Relaxed structures: Ca6ZrSe8

Biaxial strain was applied to Ca6ZrSe8 in the (001) plane. Positive strain is tensile. Indices refer to the conventional cell of the ordered crystal (Fm-3m). The atoms and the rest of the lattice relaxed, so that the only stress is the imposed one.

Ca6ZrSe8 (Fm-3m), relaxed in HSE06:
{"group": "Fm-3m", "cell": {"a": 11.796}, "sites": [["Ca", "24d", 0, 0.25, 0.25], ["Se", "8c", 0.25, 0.25, 0.25], ["Se", "24e", 0, 0, 0.2311], ["Zr", "4a", 0, 0, 0]]}

Ca6ZrSe8 (Fm-3m), -0.75% biaxial strain in the (001) plane, relaxed in HSE06:
{"group": "I4/mmm", "cell": {"a": 8.278, "c": 11.832}, "sites": [["Ca", "4c", 0, 0.5, 0], ["Ca", "8f", 0.25, 0.25, 0.25], ["Se", "4d", 0, 0.5, 0.25], ["Se", "4e", 0, 0, 0.2304], ["Se", "8h", 0.2324, 0.2324, 0], ["Zr", "2a", 0, 0, 0]]}

Ca6ZrSe8 (Fm-3m), -0.75% biaxial strain in the (001) plane, relaxed in PBEsol:
{"group": "I4/mmm", "cell": {"a": 8.172, "c": 11.675}, "sites": [["Ca", "4c", 0, 0.5, 0], ["Ca", "8f", 0.25, 0.25, 0.25], ["Se", "4d", 0, 0.5, 0.25], ["Se", "4e", 0, 0, 0.2324], ["Se", "8h", 0.2345, 0.2345, 0], ["Zr", "2a", 0, 0, 0]]}

Ca6ZrSe8 (Fm-3m), -0.75% biaxial strain in the (001) plane, relaxed in r2SCAN:
{"group": "I4/mmm", "cell": {"a": 8.266, "c": 11.812}, "sites": [["Ca", "4c", 0, 0.5, 0], ["Ca", "8f", 0.25, 0.25, 0.25], ["Se", "4d", 0, 0.5, 0.25], ["Se", "4e", 0, 0, 0.2315], ["Se", "8h", 0.2336, 0.2336, 0], ["Zr", "2a", 0, 0, 0]]}

Ca6ZrSe8 (Fm-3m), -1.5% biaxial strain in the (001) plane, relaxed in HSE06:
{"group": "I4/mmm", "cell": {"a": 8.216, "c": 11.868}, "sites": [["Ca", "4c", 0, 0.5, 0], ["Ca", "8f", 0.25, 0.25, 0.25], ["Se", "4d", 0, 0.5, 0.25], ["Se", "4e", 0, 0, 0.2297], ["Se", "8h", 0.2338, 0.2338, 0], ["Zr", "2a", 0, 0, 0]]}

Ca6ZrSe8 (Fm-3m), -1.5% biaxial strain in the (001) plane, relaxed in PBEsol:
{"group": "I4/mmm", "cell": {"a": 8.11, "c": 11.708}, "sites": [["Ca", "4c", 0, 0.5, 0], ["Ca", "8f", 0.25, 0.25, 0.25], ["Se", "4d", 0, 0.5, 0.25], ["Se", "4e", 0, 0, 0.2317], ["Se", "8h", 0.2359, 0.2359, 0], ["Zr", "2a", 0, 0, 0]]}

Ca6ZrSe8 (Fm-3m), -1.5% biaxial strain in the (001) plane, relaxed in r2SCAN:
{"group": "I4/mmm", "cell": {"a": 8.204, "c": 11.847}, "sites": [["Ca", "4c", 0, 0.5, 0], ["Ca", "8f", 0.25, 0.25, 0.25], ["Se", "4d", 0, 0.5, 0.25], ["Se", "4e", 0, 0, 0.2308], ["Se", "8h", 0.2349, 0.2349, 0], ["Zr", "2a", 0, 0, 0]]}

Ca6ZrSe8 (Fm-3m), -2.25% biaxial strain in the (001) plane, relaxed in HSE06:
{"group": "I4/mmm", "cell": {"a": 8.153, "c": 11.906}, "sites": [["Ca", "4c", 0, 0.5, 0], ["Ca", "8f", 0.25, 0.25, 0.25], ["Se", "4d", 0, 0.5, 0.25], ["Se", "4e", 0, 0, 0.2289], ["Se", "8h", 0.2352, 0.2352, 0], ["Zr", "2a", 0, 0, 0]]}

Ca6ZrSe8 (Fm-3m), -2.25% biaxial strain in the (001) plane, relaxed in PBEsol:
{"group": "I4/mmm", "cell": {"a": 8.048, "c": 11.739}, "sites": [["Ca", "4c", 0, 0.5, 0], ["Ca", "8f", 0.25, 0.25, 0.25], ["Se", "4d", 0, 0.5, 0.25], ["Se", "4e", 0, 0, 0.231], ["Se", "8h", 0.2374, 0.2374, 0], ["Zr", "2a", 0, 0, 0]]}

Ca6ZrSe8 (Fm-3m), -2.25% biaxial strain in the (001) plane, relaxed in r2SCAN:
{"group": "I4/mmm", "cell": {"a": 8.141, "c": 11.883}, "sites": [["Ca", "4c", 0, 0.5, 0], ["Ca", "8f", 0.25, 0.25, 0.25], ["Se", "4d", 0, 0.5, 0.25], ["Se", "4e", 0, 0, 0.23], ["Se", "8h", 0.2363, 0.2363, 0], ["Zr", "2a", 0, 0, 0]]}

Ca6ZrSe8 (Fm-3m), -2.25% biaxial strain in the (001) plane, other dimensions held, relaxed in HSE06:
{"group": "I4/mmm", "cell": {"a": 8.153, "c": 11.796}, "sites": [["Ca", "4c", 0, 0.5, 0], ["Ca", "8f", 0.25, 0.25, 0.25], ["Se", "4d", 0, 0.5, 0.25], ["Se", "4e", 0, 0, 0.2306], ["Se", "8h", 0.2352, 0.2352, 0], ["Zr", "2a", 0, 0, 0]]}

Ca6ZrSe8 (Fm-3m), -2.25% biaxial strain in the (001) plane, other dimensions held, relaxed in PBEsol:
{"group": "I4/mmm", "cell": {"a": 8.048, "c": 11.644}, "sites": [["Ca", "4c", 0, 0.5, 0], ["Ca", "8f", 0.25, 0.25, 0.25], ["Se", "4d", 0, 0.5, 0.25], ["Se", "4e", 0, 0, 0.2326], ["Se", "8h", 0.2373, 0.2373, 0], ["Zr", "2a", 0, 0, 0]]}

Ca6ZrSe8 (Fm-3m), -2.25% biaxial strain in the (001) plane, other dimensions held, relaxed in r2SCAN:
{"group": "I4/mmm", "cell": {"a": 8.141, "c": 11.779}, "sites": [["Ca", "4c", 0, 0.5, 0], ["Ca", "8f", 0.25, 0.25, 0.25], ["Se", "4d", 0, 0.5, 0.25], ["Se", "4e", 0, 0, 0.2317], ["Se", "8h", 0.2363, 0.2363, 0], ["Zr", "2a", 0, 0, 0]]}
